Relaxed structures: P63/mmc Hf(0001) on Fm-3m CoSi2(111)

4 cells of Hf(0001) on 3 of CoSi2(111), with [2-1-10] along [1-21]; the film is strained by +2.1% and +2.1% in the plane and −0.7% along its normal. The learned potential PET-MAD placed the film on the substrate, for up to three pairs of terminations. DFT then relaxed up to 6 Å on each side of the interface, with the rest of the substrate held and the rest of the film rigid, and the same atoms of each slab alone.

The interface (Co12Hf20Si24), relaxed in r2SCAN+rVV10:
56
Lattice="0 6.5009 0 -5.6299 -3.2504 0 0 0 35.84" pbc="T T F"
Si -1.882 -1.083 6.724
Si -3.759 2.168 6.724
Si -0.005 2.168 6.724
Co -3.757 -0.002 7.341
Co -0.004 -0.002 7.341
Co -1.881 3.248 7.341
Si -3.757 -2.167 8.118
Si -1.88 1.083 8.118
Si -0.004 4.333 8.118
Si -3.756 0.002 9.642
Si -0.003 0.002 9.642
Si -1.879 3.252 9.642
Co -3.76 -2.167 10.414
Co -1.883 1.084 10.414
Co -0.007 4.334 10.414
Si -1.88 -1.083 11.181
Si -3.757 2.168 11.181
Si -0.004 2.168 11.181
Si -3.764 -2.164 12.702
Si -1.886 1.095 12.704
Si -0.018 4.339 12.706
Co -5.611 -1.091 13.489
Co -1.895 -1.042 13.492
Co -3.795 2.154 13.493
Si -1.888 3.256 14.067
Si -3.768 0.007 14.317
Si -0.014 0.009 14.307
Si -5.581 -1.111 15.768
Si -1.889 -1.001 15.77
Si -3.832 2.134 15.77
Co -1.892 3.257 16.252
Co -0.012 0.009 16.734
Co -3.768 0.006 16.763
Si -1.892 1.3 17.19
Si -3.585 4.236 17.187
Si -0.199 4.241 17.186
Hf -4.873 -1.547 19.258
Hf -1.875 -0.201 19.25
Hf -4.534 1.723 19.252
Hf -1.881 3.253 19.297
Hf -2.88 -1.658 21.725
Hf -5.626 0.056 21.722
Hf -2.771 1.581 21.725
Hf -0.008 6.49 21.693
Hf -4.697 -1.63 24.2
Hf -1.882 -0.004 24.2
Hf -4.697 1.621 24.2
Hf -1.882 3.246 24.2
Hf -2.822 1.615 26.75
Hf -0.007 3.24 26.75
Hf -2.822 4.865 26.75
Hf -0.007 6.491 26.75
Hf -4.701 -1.641 29.139
Hf -1.886 -0.016 29.139
Hf -4.701 1.609 29.139
Hf -1.886 3.235 29.139

The strained slab of P63/mmc Hf(0001) alone (Hf20), relaxed in r2SCAN+rVV10:
20
Lattice="0 6.5009 0 -5.6299 -3.2504 0 0 0 23.04" pbc="T T F"
Hf -4.683 -1.623 6.652
Hf -1.869 0.003 6.653
Hf -4.683 1.627 6.653
Hf -1.869 3.252 6.653
Hf -5.626 -0.004 8.987
Hf -2.811 1.621 8.988
Hf -5.626 3.246 8.987
Hf -2.811 4.872 8.987
Hf -4.685 -1.626 11.518
Hf -1.87 -0.001 11.518
Hf -4.685 1.624 11.518
Hf -1.87 3.249 11.518
Hf -5.625 -0.007 14.068
Hf -2.81 1.619 14.068
Hf -5.625 3.244 14.068
Hf -2.81 4.869 14.068
Hf -4.689 -1.638 16.458
Hf -1.874 -0.012 16.458
Hf -4.689 1.613 16.458
Hf -1.874 3.238 16.458
